Relaxed crystal structures

Ca3LaSb3 (R3c), relaxed in r2SCAN+rVV10:
{"group": "R3c", "cell": {"a": 13.486, "c": 8.26}, "sites": [["La", "6a", 0, 0, 0.144], ["Ca", "18b", 0.884, 0.2624, 0.6235], ["Sb", "18b", 0.8328, 0.042, 0.4195]]}

Sr4CaSb4 (Cmce), relaxed in r2SCAN+rVV10:
{"group": "Cmce", "cell": {"a": 16.77, "b": 8.552, "c": 8.576}, "sites": [["Ca", "4a", 0, 0, 0], ["Sr", "16g", 0.1452, 0.1687, 0.6651], ["Sb", "8f", 0, 0.3799, 0.8797], ["Sb", "8d", 0.1949, 0, 0]]}

Na2CaSb2 (P42/mnm), relaxed in r2SCAN+rVV10:
{"group": "P4_2/mnm", "cell": {"a": 7.971, "c": 9.266}, "sites": [["Na", "4d", 0, 0.5, 0.25], ["Na", "4f", 0.3395, 0.3395, 0], ["Ca", "4g", 0.1638, 0.8362, 0], ["Sb", "8j", 0.1298, 0.1298, 0.2464]]}

Na2Ca3Sb4 (P21/c), relaxed in r2SCAN+rVV10:
{"group": "P2_1/c", "cell": {"a": 8.376, "b": 8.636, "c": 7.713, "beta": 103.45}, "sites": [["Ca", "2a", 0, 0, 0], ["Ca", "4e", 0.7318, 0.8414, 0.2635], ["Na", "4e", 0.6802, 0.2037, 0.5697], ["Sb", "4e", -0.0137, 0.3718, 0.8756], ["Sb", "4e", 0.5949, 0.9695, 0.8656]]}

Na2Ca3Sb4 (P21/c), relaxed in r2SCAN+rVV10:
{"group": "P2_1/c", "cell": {"a": 8.302, "b": 8.558, "c": 7.549, "beta": 104.11}, "sites": [["Ca", "2a", 0, 0, 0], ["Na", "4e", 0.7421, 0.8364, 0.2598], ["Ca", "4e", 0.6716, 0.1975, 0.5539], ["Sb", "4e", -0.016, 0.3685, 0.8753], ["Sb", "4e", 0.5844, 0.9647, 0.8542]]}

Li2Ca3Sb4 (P21/c), relaxed in r2SCAN+rVV10:
{"group": "P2_1/c", "cell": {"a": 7.973, "b": 8.371, "c": 7.501, "beta": 106.49}, "sites": [["Ca", "2a", 0, 0, 0], ["Li", "4e", 0.7298, 0.8412, 0.2673], ["Ca", "4e", 0.6789, 0.1894, 0.5526], ["Sb", "4e", 0.0091, 0.3687, 0.8809], ["Sb", "4e", 0.5796, 0.9614, 0.852]]}

Na2Ca3Sb4 (P21/c), relaxed in PBEsol:
{"group": "P2_1/c", "cell": {"a": 8.253, "b": 8.527, "c": 7.504, "beta": 103.95}, "sites": [["Ca", "2a", 0, 0, 0], ["Na", "4e", 0.741, 0.8374, 0.2607], ["Ca", "4e", 0.6709, 0.1982, 0.5541], ["Sb", "4e", -0.0166, 0.3674, 0.8747], ["Sb", "4e", 0.5855, 0.965, 0.8537]]}

Ca3LaSb3 (R3c), relaxed in PBEsol:
{"group": "R3c", "cell": {"a": 13.381, "c": 8.175}, "sites": [["La", "6a", 0, 0, 0.144], ["Ca", "18b", 0.8839, 0.2627, 0.6227], ["Sb", "18b", 0.8328, 0.0419, 0.4191]]}

Ca3YSb3 (R3c), relaxed in r2SCAN+rVV10:
{"group": "R3c", "cell": {"a": 13.361, "c": 7.999}, "sites": [["Y", "6a", 0, 0, 0.146], ["Ca", "18b", 0.8829, 0.2625, 0.6221], ["Sb", "18b", 0.8374, 0.0399, 0.4195]]}

Na2Ca3Sb4 (P21), relaxed in r2SCAN+rVV10:
{"group": "P2_1", "cell": {"a": 8.355, "b": 8.53, "c": 7.574, "beta": 104.82}, "sites": [["Na", "2a", -0.0057, 0, 0.7511], ["Na", "2a", 0.7449, 0.8361, 0.0032], ["Ca", "2a", 0.2491, 0.1704, 0.4993], ["Ca", "2a", 0.694, 0.2005, 0.3149], ["Ca", "2a", 0.3079, 0.802, 0.1812], ["Sb", "2a", 0.9868, 0.3756, 0.6218], ["Sb", "2a", 0.0046, 0.6262, 0.8774], ["Sb", "2a", 0.5745, 0.9675, 0.5945], ["Sb", "2a", 0.4215, 0.0376, 0.8934]]}

Na2Ca3Sb4 (P21), relaxed in r2SCAN+rVV10:
{"group": "P2_1", "cell": {"a": 8.376, "b": 8.587, "c": 7.657, "beta": 104.74}, "sites": [["Na", "2a", 0.0026, 0, 0.746], ["Ca", "2a", 0.745, 0.8383, 0.0023], ["Ca", "2a", 0.2546, 0.1731, 0.496], ["Na", "2a", 0.6902, 0.2064, 0.315], ["Ca", "2a", 0.3038, 0.8035, 0.177], ["Sb", "2a", 0.9845, 0.3769, 0.6252], ["Sb", "2a", 0.0037, 0.6238, 0.8807], ["Sb", "2a", 0.5855, 0.9791, 0.6039], ["Sb", "2a", 0.4211, 0.0402, 0.8918]]}

Na2Ca3Sb4 (P-1), relaxed in r2SCAN+rVV10:
{"group": "P-1", "cell": {"a": 8.374, "b": 8.615, "c": 7.632, "alpha": 89.33, "beta": 104.61, "gamma": 90.65}, "sites": [["Na", "1a", 0, 0, 0], ["Na", "1g", 0, 0.5, 0.5], ["Ca", "2i", 0.746, 0.8345, 0.2549], ["Ca", "2i", 0.7447, 0.6684, 0.7519], ["Na", "2i", 0.6909, 0.2004, 0.5661], ["Ca", "2i", 0.6945, 0.296, 0.0718], ["Sb", "2i", 0.9888, 0.3773, 0.8724], ["Sb", "2i", 0.9903, 0.1248, 0.3723], ["Sb", "2i", 0.5835, 0.9692, 0.8588], ["Sb", "2i", 0.5805, 0.5319, 0.3513]]}
